Relaxed structures: Im-3m V(100) on P4/nmm AgLaOS(001)

2 cells of V(100) on 1 of AgLaOS(001), with [011] along [100]; the film is strained by −3.8% and −3.8% in the plane and +3.8% along its normal. The learned potential PET-MAD placed the film on the substrate, for up to three pairs of terminations. DFT then relaxed up to 6 Å on each side of the interface, with the rest of the substrate held and the rest of the film rigid, and the same atoms of each slab alone.

The interface (Ag4La4O4S4V16), relaxed in r2SCAN+rVV10:
32
Lattice="4.0521 0 0 0 4.0521 0 0 0 43.2" pbc="T T F"
Ag 0.002 4.048 6.792
S 4.042 2.021 7.995
La 2.024 4.052 9.645
O 4.051 4.051 10.835
O 2.026 2.026 10.861
La 0 2.026 12.09
S 2.026 0 13.626
Ag 0 0 15.364
Ag 2.026 2.026 15.364
S 0 2.026 17.102
La 2.026 0 18.637
O 4.051 0 19.851
O 2.024 2.026 19.876
La 4.05 2.026 21.093
S 2.022 0 22.668
Ag 2.013 2.026 24.081
V 2.01 0 25.801
V 4.037 2.02 25.909
V 4.046 0.009 27.281
V 2.02 2.037 27.289
V 2.024 0.015 28.82
V 4.05 2.041 28.818
V 0.001 0.022 30.383
V 2.026 2.049 30.39
V 2.026 0.028 31.884
V 0 2.054 31.884
V 4.05 0.026 33.456
V 2.024 2.052 33.456
V 2.023 0.022 34.991
V 4.049 2.048 34.991
V 4.044 0.018 36.416
V 2.018 2.045 36.416

The strained slab of Im-3m V(100) alone (V16), relaxed in r2SCAN+rVV10:
16
Lattice="4.0521 0 0 0 4.0521 0 0 0 24" pbc="T T F"
V 2.014 0.011 6.716
V 4.04 2.037 6.716
V 4.045 0.015 8.139
V 2.019 2.041 8.139
V 2.021 0.019 9.675
V 4.047 2.045 9.675
V 4.05 0.021 11.247
V 2.024 2.047 11.247
V 2.025 0.022 12.753
V 4.051 2.048 12.753
V 4.049 0.02 14.325
V 2.023 2.046 14.325
V 2.022 0.017 15.86
V 4.048 2.042 15.86
V 4.042 0.013 17.284
V 2.016 2.039 17.284
